Relaxed surfaces of CsBa11La4Zn8Au24 (P6/mmm)

Miller indices refer to the conventional cell with roughly a = 9.4 Å, c = 17.0 Å. A slab's termination, or an adsorbate's site, needn't be the most stable one. Unless it was free, the lattice is the bulk crystal's, which may come from another functional.

A (10-12) slab with Au28Ba6Cs12La6Zn8 beyond the crystal's formula (Au52Ba17Cs13La10Zn16), relaxed in r2SCAN:
108
Lattice="9.449 0 0 0 23.572 0 0 0 28.5706" pbc="T T F"
Cs 2.383 11.733 7.881
Cs 7.066 11.733 7.881
Cs 0 18.176 7.97
Cs 2.4 0.406 8.065
Cs 7.049 0.406 8.065
Cs 4.724 17.897 8.181
Au 2.463 4.129 8.438
Au 6.986 4.129 8.438
La 4.724 6.2 8.573
Au 2.285 8.267 8.74
Au 7.164 8.267 8.74
La 0 6.031 8.751
Zn 0 14.466 8.85
Au 4.724 14.312 9.051
Au 2.429 20.535 9.084
Au 7.02 20.535 9.084
Au 0 2.961 9.332
Zn 4.724 3.17 9.318
Au 0 12.607 10.596
Au 2.468 6.372 10.795
Au 6.981 6.372 10.795
Zn 4.724 12.517 10.859
Au 4.724 1.17 11.03
Au 2.266 18.452 10.972
Au 7.183 18.452 10.972
Zn 0 1.019 11.067
Ba 4.724 9.038 11.265
Ba 0 21.073 11.336
Ba 0 9.048 11.368
Ba 2.358 14.999 11.357
Ba 7.091 14.999 11.357
La 2.324 3.213 11.456
La 7.125 3.213 11.456
Ba 4.724 21.081 11.47
Zn 4.724 5.412 11.614
Au 2.457 11.543 11.609
Au 6.992 11.543 11.609
Zn 0 17.532 11.724
Au 0 5.436 11.828
Au 4.724 17.457 11.933
Au 2.27 0.119 11.999
Au 7.179 0.119 11.999
Au 4.724 3.662 13.532
Zn 0 3.608 13.686
Zn 4.724 15.605 13.747
Au 0 15.847 13.717
Au 2.495 9.586 13.755
Au 6.954 9.586 13.755
Au 2.275 21.707 13.98
Au 7.174 21.707 13.98
La 0 0.423 14.285
La 4.724 0.423 14.285
Ba 2.373 6.206 14.262
Ba 7.076 6.206 14.262
Cs 0 12.209 14.285
Ba 4.724 12.209 14.285
Ba 2.373 18.212 14.308
Ba 7.076 18.212 14.308
Au 2.275 2.711 14.59
Au 7.174 2.711 14.59
Zn 4.724 8.813 14.823
Au 2.495 14.832 14.816
Au 6.954 14.832 14.816
Au 0 8.571 14.854
Zn 0 20.81 14.885
Au 4.724 20.756 15.039
Au 2.27 0.727 16.571
Au 7.179 0.727 16.571
Au 4.724 6.961 16.637
Au 0 18.982 16.742
Zn 0 6.886 16.846
Au 2.457 12.875 16.962
Au 6.992 12.875 16.962
Zn 4.724 19.006 16.956
Ba 4.724 3.337 17.101
La 2.324 21.205 17.114
La 7.125 21.205 17.114
Ba 0 3.344 17.235
Ba 2.358 9.419 17.214
Ba 7.091 9.419 17.214
Ba 0 15.37 17.203
Ba 4.724 15.38 17.306
Au 4.724 23.248 17.541
Zn 0 23.398 17.503
Au 2.266 5.966 17.598
Au 7.183 5.966 17.598
Zn 4.724 11.901 17.711
Au 2.468 18.046 17.776
Au 6.981 18.046 17.776
Au 0 11.811 17.974
Au 0 21.457 19.239
Zn 4.724 21.248 19.253
Au 2.429 3.883 19.486
Au 7.02 3.883 19.486
Au 4.724 10.106 19.52
Zn 0 9.952 19.721
Au 2.285 16.151 19.83
Au 7.164 16.151 19.83
La 0 18.387 19.819
La 4.724 18.218 19.998
Au 2.463 20.289 20.133
Au 6.986 20.289 20.133
Cs 4.724 6.521 20.39
Cs 2.4 0.44 20.506
Cs 7.049 0.44 20.506
Cs 0 6.242 20.601
Cs 2.383 12.685 20.69
Cs 7.066 12.685 20.69

A (10-12) slab with Au28Ba20Cs2La2Zn8 beyond the crystal's formula (Au52Ba31Cs3La6Zn16), relaxed in r2SCAN:
108
Lattice="9.449 0 0 0 23.572 0 0 0 28.5706" pbc="T T F"
Ba 4.724 6.208 8.144
Cs 4.724 17.864 8.151
Au 2.45 3.69 8.28
Au 6.999 3.69 8.28
Ba 0 6.027 8.355
Ba 2.367 11.808 8.372
Ba 7.082 11.808 8.372
Ba 0 18.165 8.548
Ba 2.352 0.252 8.652
Ba 7.097 0.252 8.652
Au 2.307 8.524 8.847
Au 7.142 8.524 8.847
Zn 0 14.542 8.792
Au 4.724 14.122 8.935
Au 0 2.651 9.149
Zn 4.724 2.895 9.081
Au 2.264 20.55 9.105
Au 7.185 20.55 9.105
Au 0 12.583 10.465
Au 2.472 6.425 10.711
Au 6.977 6.425 10.711
Zn 4.724 12.43 10.835
Au 4.724 1.028 10.907
Au 2.248 18.424 10.951
Au 7.201 18.424 10.951
Zn 0 0.988 11.127
Ba 4.724 8.999 11.241
La 2.34 3.239 11.341
La 7.109 3.239 11.341
Ba 0 9.014 11.345
Ba 2.359 15.01 11.359
Ba 7.09 15.01 11.359
Zn 4.724 5.444 11.517
Ba 4.724 21.045 11.544
Ba 0 21.092 11.507
Au 2.441 11.519 11.636
Au 7.008 11.519 11.636
Au 0 5.426 11.726
Zn 0 17.541 11.84
Au 2.292 0.11 12.017
Au 7.157 0.11 12.017
Au 4.724 17.503 11.977
Au 4.724 3.644 13.414
Zn 0 3.528 13.524
Au 2.495 9.554 13.732
Au 6.954 9.554 13.732
Zn 4.724 15.618 13.764
Au 0 15.847 13.772
Au 2.282 21.739 14.076
Au 7.167 21.739 14.076
Ba 2.372 6.175 14.187
Ba 7.077 6.175 14.187
La 0 0.423 14.285
La 4.724 0.423 14.285
Cs 0 12.209 14.285
Ba 4.724 12.209 14.285
Ba 2.372 18.243 14.383
Ba 7.077 18.243 14.383
Au 2.282 2.679 14.494
Au 7.167 2.679 14.494
Au 0 8.571 14.799
Zn 4.724 8.8 14.806
Au 2.495 14.864 14.839
Au 6.954 14.864 14.839
Zn 0 20.89 15.047
Au 4.724 20.774 15.157
Au 2.292 0.736 16.553
Au 7.157 0.736 16.553
Au 4.724 6.915 16.593
Zn 0 6.877 16.73
Au 0 18.992 16.845
Au 2.441 12.899 16.934
Au 7.008 12.899 16.934
Ba 4.724 3.373 17.026
Ba 0 3.326 17.063
Zn 4.724 18.974 17.053
Ba 2.359 9.408 17.212
Ba 7.09 9.408 17.212
Ba 0 15.404 17.225
La 2.34 21.179 17.229
La 7.109 21.179 17.229
Ba 4.724 15.419 17.33
Zn 0 23.43 17.444
Au 2.248 5.994 17.62
Au 7.201 5.994 17.62
Zn 4.724 11.988 17.736
Au 4.724 23.39 17.664
Au 2.472 17.993 17.86
Au 6.977 17.993 17.86
Au 0 11.835 18.106
Au 0 21.767 19.421
Au 2.264 3.868 19.465
Au 7.185 3.868 19.465
Zn 4.724 21.523 19.489
Au 4.724 10.296 19.635
Au 2.307 15.894 19.723
Au 7.142 15.894 19.723
Zn 0 9.876 19.779
Ba 2.352 0.594 19.918
Ba 7.097 0.594 19.918
Ba 0 6.253 20.022
Ba 2.367 12.61 20.199
Ba 7.082 12.61 20.199
Ba 0 18.391 20.215
Au 2.45 20.728 20.291
Au 6.999 20.728 20.291
Cs 4.724 6.554 20.42
Ba 4.724 18.21 20.427

A (10-12) slab with Au34Ba20Cs2La2Zn10 beyond the crystal's formula (Au58Ba31Cs3La6Zn18), relaxed in r2SCAN:
116
Lattice="9.449 0 0 0 23.572 0 0 0 29.2608" pbc="T T F"
Cs 0 12.235 8.244
Zn 4.724 15.795 8.368
Ba 0 0.58 8.476
Au 2.447 9.529 8.454
Au 7.002 9.529 8.454
Au 0 15.827 8.628
Ba 4.724 0.369 8.729
Ba 2.356 6.147 8.702
Ba 7.093 6.147 8.702
Au 2.266 21.655 8.676
Au 7.183 21.655 8.676
Ba 4.724 12.178 8.769
Ba 2.295 18.182 8.893
Ba 7.154 18.182 8.893
Zn 4.724 8.692 9.098
Au 2.409 2.846 9.218
Au 7.04 2.846 9.218
Au 0 8.482 9.226
Au 2.548 14.801 9.262
Au 6.901 14.801 9.262
Au 4.724 20.606 9.523
Zn 0 20.954 9.589
Au 4.724 6.776 10.86
Au 2.254 0.735 11.078
Au 7.195 0.735 11.078
Zn 0 6.778 11.135
Au 2.472 12.772 11.256
Au 6.977 12.772 11.256
Au 0 19.016 11.349
Zn 4.724 18.832 11.403
Ba 0 3.315 11.609
Ba 4.724 3.341 11.704
Ba 2.374 9.34 11.694
Ba 7.075 9.34 11.694
La 2.422 21.137 11.731
La 7.027 21.137 11.731
Ba 0 15.369 11.848
Ba 4.724 15.371 11.778
Zn 0 23.283 11.818
Au 2.25 5.846 11.98
Au 7.199 5.846 11.98
Zn 4.724 11.857 12.145
Au 4.724 23.345 12.118
Au 0 11.82 12.276
Au 2.445 18.005 12.349
Au 7.004 18.005 12.349
Au 0 21.534 13.774
Zn 4.724 21.473 13.957
Au 2.23 3.879 14.091
Au 7.219 3.879 14.091
Zn 0 9.966 14.109
Au 4.724 10.195 14.118
Au 2.444 16.053 14.396
Au 7.005 16.053 14.396
Ba 2.328 0.489 14.575
Ba 7.12 0.489 14.575
Ba 0 6.527 14.63
Cs 4.724 6.527 14.63
La 0 18.313 14.63
La 4.724 18.313 14.63
Ba 2.328 12.566 14.686
Ba 7.12 12.566 14.686
Au 2.444 20.574 14.865
Au 7.005 20.574 14.865
Au 4.724 2.86 15.142
Zn 0 3.089 15.152
Au 2.23 9.175 15.169
Au 7.219 9.175 15.169
Zn 4.724 15.154 15.304
Au 0 15.093 15.487
Au 2.445 18.622 16.911
Au 7.004 18.622 16.911
Au 0 1.235 16.984
Zn 4.724 1.198 17.116
Au 4.724 13.282 17.142
Au 2.25 7.209 17.281
Au 7.199 7.209 17.281
Zn 0 13.344 17.443
Ba 0 21.258 17.413
La 2.422 15.49 17.53
La 7.027 15.49 17.53
Ba 4.724 21.256 17.483
Ba 2.374 3.715 17.567
Ba 7.075 3.715 17.567
Ba 4.724 9.714 17.557
Ba 0 9.739 17.652
Au 0 17.611 17.912
Zn 4.724 17.795 17.857
Au 2.472 0.283 18.004
Au 6.977 0.283 18.004
Zn 0 6.277 18.126
Au 2.254 12.32 18.183
Au 7.195 12.32 18.183
Au 4.724 6.279 18.401
Zn 0 15.673 19.672
Au 4.724 16.021 19.737
Au 0 4.573 20.034
Au 2.409 10.209 20.043
Au 7.04 10.209 20.043
Au 2.548 21.826 19.999
Au 6.901 21.826 19.999
Zn 4.724 4.363 20.163
Ba 2.295 18.445 20.368
Ba 7.154 18.445 20.368
Ba 4.724 0.877 20.491
Ba 4.724 12.686 20.532
Ba 2.356 6.908 20.559
Ba 7.093 6.908 20.559
Au 2.266 14.972 20.585
Au 7.183 14.972 20.585
Au 0 20.8 20.633
Au 2.447 3.526 20.806
Au 7.002 3.526 20.806
Ba 0 12.474 20.785
Zn 4.724 20.831 20.893
Cs 0 0.82 21.017

A (10-12) slab with Au36Ba20Cs2La2Zn12 beyond the crystal's formula (Au60Ba31Cs3La6Zn20), relaxed in r2SCAN:
120
Lattice="9.449 0 0 0 23.572 0 0 0 29.7854" pbc="T T F"
Zn 0 3.875 8.522
Cs 0 12.257 8.496
Ba 0 0.413 8.636
Au 4.724 3.782 8.63
Zn 4.724 15.768 8.661
Au 2.452 9.61 8.773
Au 6.997 9.61 8.773
Ba 4.724 0.342 8.92
Ba 2.417 6.213 8.862
Ba 7.032 6.213 8.862
Au 0 15.799 8.93
Au 2.272 21.564 8.897
Au 7.177 21.564 8.897
Ba 4.724 12.205 9.053
Ba 2.298 18.141 9.175
Ba 7.151 18.141 9.175
Au 2.203 2.843 9.332
Au 7.246 2.843 9.332
Au 0 8.561 9.538
Zn 4.724 8.806 9.483
Au 2.548 14.784 9.569
Au 6.901 14.784 9.569
Au 4.724 20.562 9.777
Zn 0 20.862 9.829
Au 4.724 6.831 11.174
Au 2.257 0.716 11.254
Au 7.192 0.716 11.254
Zn 0 6.722 11.318
Au 2.47 12.757 11.563
Au 6.979 12.757 11.563
Au 0 18.98 11.626
Zn 4.724 18.823 11.689
Ba 0 3.273 11.873
Ba 4.724 3.34 11.896
Ba 2.357 9.331 12.001
Ba 7.092 9.331 12.001
La 2.417 21.148 11.958
La 7.032 21.148 11.958
Zn 0 23.245 12.014
Ba 0 15.351 12.149
Ba 4.724 15.353 12.085
Au 2.245 5.846 12.213
Au 7.204 5.846 12.213
Au 4.724 23.338 12.337
Zn 4.724 11.828 12.421
Au 0 11.825 12.585
Au 2.448 17.99 12.626
Au 7.001 17.99 12.626
Au 0 21.534 13.999
Zn 4.724 21.458 14.169
Au 2.237 3.881 14.334
Au 7.212 3.881 14.334
Zn 0 9.975 14.413
Au 4.724 10.197 14.419
Au 2.442 16.051 14.691
Au 7.007 16.051 14.691
Ba 2.333 0.485 14.779
Ba 7.116 0.485 14.779
Ba 0 6.527 14.893
Cs 4.724 6.527 14.893
La 0 18.313 14.893
La 4.724 18.313 14.893
Ba 2.333 12.57 15.006
Ba 7.116 12.57 15.006
Au 2.442 20.576 15.094
Au 7.007 20.576 15.094
Au 4.724 2.858 15.366
Zn 0 3.08 15.372
Au 2.237 9.174 15.452
Au 7.212 9.174 15.452
Zn 4.724 15.169 15.617
Au 0 15.093 15.787
Au 0 1.23 17.2
Au 2.448 18.637 17.159
Au 7.001 18.637 17.159
Zn 4.724 1.227 17.364
Au 4.724 13.289 17.449
Au 2.245 7.209 17.572
Au 7.204 7.209 17.572
Ba 0 21.276 17.636
Ba 4.724 21.274 17.7
Ba 2.357 3.724 17.785
Ba 7.092 3.724 17.785
Zn 0 13.382 17.771
La 2.417 15.478 17.827
La 7.032 15.478 17.827
Ba 4.724 9.715 17.889
Ba 0 9.782 17.912
Zn 4.724 17.804 18.096
Au 2.47 0.298 18.222
Au 6.979 0.298 18.222
Au 0 17.647 18.159
Zn 0 6.333 18.468
Au 2.257 12.339 18.531
Au 7.192 12.339 18.531
Au 4.724 6.224 18.611
Zn 0 15.765 19.956
Au 4.724 16.065 20.008
Au 0 4.494 20.247
Au 2.548 21.843 20.217
Au 6.901 21.843 20.217
Zn 4.724 4.249 20.302
Au 2.203 10.212 20.453
Au 7.246 10.212 20.453
Ba 2.298 18.486 20.611
Ba 7.151 18.486 20.611
Ba 4.724 0.85 20.732
Ba 2.417 6.842 20.924
Ba 7.032 6.842 20.924
Ba 4.724 12.713 20.865
Au 2.272 15.063 20.888
Au 7.177 15.063 20.888
Au 0 20.828 20.855
Au 2.452 3.444 21.013
Au 6.997 3.444 21.013
Ba 0 12.642 21.15
Zn 4.724 20.859 21.124
Au 4.724 9.273 21.156
Cs 0 0.798 21.29
Zn 0 9.18 21.263

A (10-12) slab with Au30Ba20Cs2La2Zn10 beyond the crystal's formula (Au54Ba31Cs3La6Zn18), relaxed in r2SCAN:
112
Lattice="9.449 0 0 0 23.572 0 0 0 29.1242" pbc="T T F"
Cs 4.724 17.809 8.327
Zn 0 21.517 8.302
Ba 4.724 6.273 8.415
Au 4.724 21.48 8.544
Au 2.459 3.774 8.606
Au 6.99 3.774 8.606
Ba 0 6.071 8.656
Ba 2.369 11.792 8.67
Ba 7.08 11.792 8.67
Ba 2.434 0.301 8.823
Ba 7.015 0.301 8.823
Ba 0 18.029 8.755
Zn 0 14.459 9.065
Au 2.315 8.535 9.161
Au 7.134 8.535 9.161
Au 4.724 14.109 9.208
Au 2.181 20.497 9.18
Au 7.268 20.497 9.18
Au 0 2.73 9.453
Zn 4.724 3.051 9.502
Au 0 12.547 10.777
Au 2.471 6.421 11.011
Au 6.978 6.421 11.011
Zn 4.724 12.435 11.127
Au 2.256 18.435 11.163
Au 7.193 18.435 11.163
Zn 0 0.963 11.34
Au 4.724 1.13 11.28
Ba 4.724 8.991 11.564
Ba 2.361 15.016 11.609
Ba 7.088 15.016 11.609
La 2.305 3.256 11.66
La 7.144 3.256 11.66
Ba 0 9.008 11.657
Ba 0 21.072 11.729
Zn 4.724 5.403 11.768
Ba 4.724 21.054 11.776
Au 2.448 11.516 11.931
Au 7.001 11.516 11.931
Au 0 5.45 12.051
Zn 0 17.541 12.076
Au 4.724 17.495 12.202
Au 2.279 0.123 12.28
Au 7.17 0.123 12.28
Au 4.724 3.643 13.711
Zn 0 3.575 13.879
Zn 4.724 15.618 14.002
Au 0 15.857 14.006
Au 2.487 9.557 14.053
Au 6.962 9.557 14.053
Au 2.281 21.737 14.329
Au 7.168 21.737 14.329
Ba 2.387 6.181 14.513
Ba 7.062 6.181 14.513
La 0 0.423 14.562
La 4.724 0.423 14.562
Cs 0 12.209 14.562
Ba 4.724 12.209 14.562
Ba 2.387 18.237 14.611
Ba 7.062 18.237 14.611
Au 2.281 2.681 14.795
Au 7.168 2.681 14.795
Au 0 8.561 15.118
Zn 4.724 8.8 15.122
Au 2.487 14.86 15.071
Au 6.962 14.86 15.071
Zn 0 20.843 15.245
Au 4.724 20.775 15.413
Au 2.279 0.723 16.844
Au 7.17 0.723 16.844
Au 4.724 6.923 16.922
Zn 0 6.877 17.049
Au 0 18.968 17.073
Au 2.448 12.902 17.193
Au 7.001 12.902 17.193
Ba 4.724 3.364 17.348
Ba 0 3.346 17.395
Zn 4.724 19.015 17.356
Ba 2.361 9.402 17.516
Ba 7.088 9.402 17.516
Ba 0 15.409 17.467
La 2.305 21.162 17.464
La 7.144 21.162 17.464
Ba 4.724 15.427 17.561
Au 4.724 23.288 17.844
Zn 0 23.455 17.784
Au 2.256 5.983 17.961
Au 7.193 5.983 17.961
Zn 4.724 11.983 17.997
Au 2.471 17.996 18.113
Au 6.978 17.996 18.113
Au 0 11.871 18.347
Zn 4.724 21.367 19.623
Au 0 21.688 19.671
Au 2.181 3.921 19.944
Au 7.268 3.921 19.944
Au 4.724 10.309 19.916
Au 2.315 15.883 19.963
Au 7.134 15.883 19.963
Zn 0 9.959 20.059
Ba 2.434 0.545 20.301
Ba 7.015 0.545 20.301
Ba 0 6.389 20.37
Ba 2.369 12.626 20.455
Ba 7.08 12.626 20.455
Ba 0 18.347 20.468
Au 2.459 20.644 20.518
Au 6.99 20.644 20.518
Au 4.724 2.938 20.58
Ba 4.724 18.145 20.709
Zn 0 2.901 20.822
Cs 4.724 6.609 20.797

A (10-12) slab with Au32Ba27Cs3La2Zn8 beyond the crystal's formula (Au104Ba60Cs6La14Zn32), relaxed in r2SCAN:
216
Lattice="18.8979 0 0 0 23.572 0 0 0 28.5706" pbc="T T F"
Ba 14.173 6.228 8.149
Cs 4.724 17.85 8.144
Cs 14.173 17.87 8.13
Au 11.876 3.711 8.306
Au 16.471 3.711 8.306
Au 2.496 3.844 8.351
Au 6.953 3.844 8.351
Ba 0.037 6.077 8.351
Ba 9.412 6.077 8.351
Ba 2.394 11.747 8.385
Ba 7.055 11.747 8.385
Ba 11.813 11.804 8.361
Ba 16.534 11.804 8.361
Ba 0.011 18.179 8.53
Ba 9.438 18.179 8.53
Ba 11.787 0.286 8.637
Ba 16.56 0.286 8.637
La 4.724 6.091 8.565
Ba 2.371 0.292 8.651
Ba 7.078 0.292 8.651
Au 2.53 8.437 8.794
Au 6.919 8.437 8.794
Zn 0.031 14.517 8.768
Zn 9.418 14.517 8.768
Au 11.744 8.53 8.861
Au 16.603 8.53 8.861
Au 4.724 14.084 8.931
Au 14.173 14.12 8.924
Zn 14.173 2.937 9.083
Au 2.276 20.569 9.093
Au 7.173 20.569 9.093
Au 11.704 20.569 9.08
Au 16.643 20.569 9.08
Au 0.052 2.697 9.153
Au 9.397 2.697 9.153
Zn 4.724 2.938 9.177
Au 0.012 12.568 10.45
Au 9.437 12.568 10.45
Au 2.487 6.396 10.732
Au 6.962 6.396 10.732
Au 11.911 6.422 10.716
Au 16.436 6.422 10.716
Zn 14.173 12.428 10.824
Au 4.724 1.009 10.923
Au 14.173 1.047 10.882
Zn 4.724 12.444 10.876
Au 2.255 18.429 10.931
Au 7.194 18.429 10.931
Au 11.69 18.431 10.918
Au 16.657 18.431 10.918
Zn 0.005 0.997 11.108
Zn 9.443 0.997 11.108
Ba 14.173 8.995 11.245
La 11.782 3.252 11.349
La 16.565 3.252 11.349
Ba 0.03 9.003 11.349
Ba 4.724 9.004 11.303
Ba 9.419 9.003 11.349
Ba 11.796 15.009 11.328
Ba 16.551 15.009 11.328
La 2.345 3.231 11.399
La 7.103 3.231 11.399
Ba 2.358 15.007 11.35
Ba 7.091 15.007 11.35
Zn 14.173 5.442 11.504
Ba 4.724 21.041 11.534
Ba 0.007 21.099 11.484
Ba 9.442 21.099 11.484
Ba 14.173 21.061 11.5
Zn 4.724 5.415 11.614
Au 11.885 11.511 11.622
Au 16.462 11.511 11.622
Au 2.439 11.52 11.657
Au 7.01 11.52 11.657
Au 0.016 5.439 11.75
Au 9.433 5.439 11.75
Zn 0.006 17.543 11.818
Zn 9.443 17.543 11.818
Au 14.173 17.504 11.936
Au 2.286 0.103 12.016
Au 7.163 0.103 12.016
Au 11.741 0.126 11.995
Au 16.606 0.126 11.995
Au 4.724 17.488 11.966
Au 14.173 3.656 13.413
Au 4.724 3.64 13.507
Zn 9.456 3.543 13.551
Zn 18.891 3.543 13.551
Au 11.939 9.557 13.729
Au 16.408 9.557 13.729
Zn 14.173 15.611 13.716
Au 2.493 9.559 13.769
Au 6.956 9.559 13.769
Zn 4.724 15.606 13.76
Au 0.006 15.85 13.756
Au 9.443 15.85 13.756
Au 11.716 21.742 14.036
Au 16.631 21.742 14.036
Au 2.29 21.734 14.069
Au 7.159 21.734 14.069
Ba 2.367 6.174 14.231
Ba 7.082 6.174 14.231
Ba 11.823 6.18 14.196
Ba 16.524 6.18 14.196
La 0 0.423 14.285
La 4.724 0.408 14.308
La 9.449 0.423 14.285
La 14.173 0.438 14.263
Cs 0 12.209 14.285
Ba 4.724 12.212 14.312
Cs 9.449 12.209 14.285
Ba 14.173 12.206 14.259
Ba 11.816 18.244 14.339
Ba 16.531 18.244 14.339
Ba 2.374 18.238 14.374
Ba 7.075 18.238 14.374
Au 2.267 2.676 14.535
Au 7.182 2.676 14.535
Au 11.739 2.684 14.502
Au 16.608 2.684 14.502
Au 9.455 8.568 14.815
Au 18.892 8.568 14.815
Zn 14.173 8.812 14.81
Au 2.49 14.861 14.842
Au 6.959 14.861 14.842
Au 11.942 14.859 14.801
Au 16.405 14.859 14.801
Zn 4.724 8.807 14.855
Zn 0.007 20.875 15.02
Zn 9.442 20.875 15.02
Au 14.173 20.778 15.064
Au 4.724 20.762 15.158
Au 2.292 0.72 16.575
Au 7.157 0.72 16.575
Au 11.735 0.743 16.555
Au 16.612 0.743 16.555
Au 4.724 6.914 16.635
Au 14.173 6.93 16.605
Zn 9.455 6.875 16.752
Zn 18.892 6.875 16.752
Au 9.465 18.979 16.82
Au 18.882 18.979 16.82
Au 2.436 12.907 16.949
Au 7.013 12.907 16.949
Au 11.888 12.898 16.913
Au 16.459 12.898 16.913
Ba 14.173 3.377 17.037
Zn 14.173 19.003 16.957
Ba 9.456 3.319 17.087
Ba 18.891 3.319 17.087
Ba 4.724 3.357 17.071
Zn 4.724 18.976 17.067
Ba 2.347 9.409 17.242
Ba 7.102 9.409 17.242
Ba 11.807 9.411 17.221
Ba 16.54 9.411 17.221
Ba 9.479 15.415 17.221
Ba 18.868 15.415 17.221
La 2.333 21.166 17.222
La 7.116 21.166 17.222
La 11.794 21.187 17.171
La 16.552 21.187 17.171
Ba 4.724 15.423 17.325
Ba 14.173 15.414 17.268
Zn 9.454 23.42 17.462
Zn 18.892 23.42 17.462
Au 11.704 5.989 17.64
Au 16.643 5.989 17.64
Au 14.173 23.409 17.648
Au 2.241 5.987 17.653
Au 7.208 5.987 17.653
Zn 4.724 11.99 17.747
Zn 14.173 11.973 17.695
Au 4.724 23.371 17.688
Au 11.935 18.022 17.839
Au 16.411 18.022 17.839
Au 2.462 17.996 17.854
Au 6.987 17.996 17.854
Au 9.461 11.85 18.12
Au 18.886 11.85 18.12
Zn 14.173 21.48 19.394
Au 9.501 21.721 19.418
Au 18.846 21.721 19.418
Au 2.255 3.849 19.49
Au 7.194 3.849 19.49
Au 11.725 3.849 19.477
Au 16.622 3.849 19.477
Zn 4.724 21.481 19.488
Au 4.724 10.298 19.646
Au 14.173 10.334 19.639
Au 2.295 15.887 19.71
Au 7.154 15.887 19.71
Zn 9.48 9.901 19.803
Zn 18.867 9.901 19.803
Au 11.979 15.981 19.777
Au 16.368 15.981 19.777
Ba 2.338 0.56 19.934
Ba 7.111 0.56 19.934
Ba 11.82 0.554 19.92
Ba 16.527 0.554 19.92
Ba 9.46 6.239 20.041
Ba 18.887 6.239 20.041
La 14.173 18.327 20.006
Ba 2.364 12.614 20.21
Ba 7.085 12.614 20.21
Ba 11.843 12.671 20.185
Ba 16.504 12.671 20.185
Ba 9.486 18.341 20.22
Ba 18.861 18.341 20.22
Au 11.945 20.574 20.22
Au 16.402 20.574 20.22
Au 2.427 20.707 20.265
Au 7.022 20.707 20.265
Cs 4.724 6.548 20.441
Cs 14.173 6.568 20.426
Ba 4.724 18.19 20.421

A (10-12) slab with Au24Ba5Cs13La6Zn10 beyond the crystal's formula (Au48Ba16Cs14La10Zn18), relaxed in r2SCAN:
106
Lattice="9.449 0 0 0 23.572 0 0 0 28.6174" pbc="T T F"
Cs 4.724 8.92 7.811
Cs 0 21.239 8.044
Cs 0 8.895 8.147
Cs 2.388 14.91 8.068
Cs 7.061 14.91 8.068
Cs 4.724 21.221 8.263
Zn 0 1.301 8.438
La 2.397 3.207 8.643
La 7.052 3.207 8.643
Zn 4.724 5.425 8.773
Au 2.569 11.412 8.82
Au 6.88 11.412 8.82
Au 0 5.257 8.881
Zn 0 17.622 8.98
Au 4.724 17.531 9.106
Au 2.286 0.297 9.329
Au 7.162 0.297 9.329
Au 4.724 3.609 10.601
Zn 0 3.432 10.686
Au 0 15.894 10.844
Au 2.486 9.504 10.908
Au 6.962 9.504 10.908
Zn 4.724 15.709 10.912
Cs 0 12.206 11.154
Ba 4.724 12.174 11.231
Au 2.278 21.733 11.183
Au 7.171 21.733 11.183
Ba 2.351 6.152 11.378
Ba 7.098 6.152 11.378
Ba 2.389 18.237 11.417
Ba 7.06 18.237 11.417
La 0 0.337 11.529
La 4.724 0.407 11.508
Au 2.272 2.651 11.671
Au 7.177 2.651 11.671
Zn 4.724 8.71 11.814
Au 2.474 14.851 11.828
Au 6.975 14.851 11.828
Au 0 8.554 11.93
Zn 0 20.745 12.009
Au 4.724 20.775 12.178
Au 2.268 0.746 13.745
Au 7.181 0.746 13.745
Au 4.724 6.878 13.672
Zn 0 6.89 13.917
Au 2.486 12.82 13.86
Au 6.963 12.82 13.86
Au 0 18.948 13.862
Zn 4.724 18.871 13.933
Ba 0 3.375 14.289
Ba 4.724 3.368 14.281
Ba 2.362 9.368 14.309
Ba 7.087 9.368 14.309
Ba 0 15.369 14.336
Ba 4.724 15.361 14.328
La 2.362 21.154 14.309
La 7.087 21.154 14.309
Zn 4.724 11.847 14.7
Zn 0 23.437 14.684
Au 2.239 5.916 14.758
Au 7.21 5.916 14.758
Au 4.724 23.361 14.756
Au 0 11.858 14.945
Au 2.457 17.991 14.872
Au 6.992 17.991 14.872
Au 0 21.533 16.44
Zn 4.724 21.563 16.608
Au 4.724 10.182 16.687
Au 2.251 3.885 16.789
Au 7.198 3.885 16.789
Zn 0 10.027 16.803
Au 2.452 16.086 16.946
Au 6.997 16.086 16.946
La 0 18.329 17.109
La 4.724 18.399 17.088
Ba 2.335 0.5 17.201
Ba 7.114 0.5 17.201
Ba 2.373 12.584 17.24
Ba 7.076 12.584 17.24
Ba 0 6.563 17.386
Au 2.446 20.575 17.434
Au 7.003 20.575 17.434
Cs 4.724 6.531 17.464
Zn 0 3.027 17.706
Au 2.238 9.232 17.709
Au 7.211 9.232 17.709
Au 4.724 2.842 17.774
Zn 4.724 15.304 17.931
Au 0 15.128 18.016
Au 2.438 18.439 19.289
Au 7.011 18.439 19.289
Au 0 1.205 19.511
Zn 4.724 1.114 19.637
Au 4.724 13.479 19.736
Au 2.156 7.324 19.798
Au 7.293 7.324 19.798
Zn 0 13.311 19.845
La 2.328 15.53 19.974
La 7.121 15.53 19.974
Zn 4.724 17.436 20.18
Cs 0 21.087 20.354
Cs 2.336 3.826 20.549
Cs 7.113 3.826 20.549
Cs 4.724 9.842 20.47
Cs 4.724 21.07 20.573
Cs 0 9.816 20.807
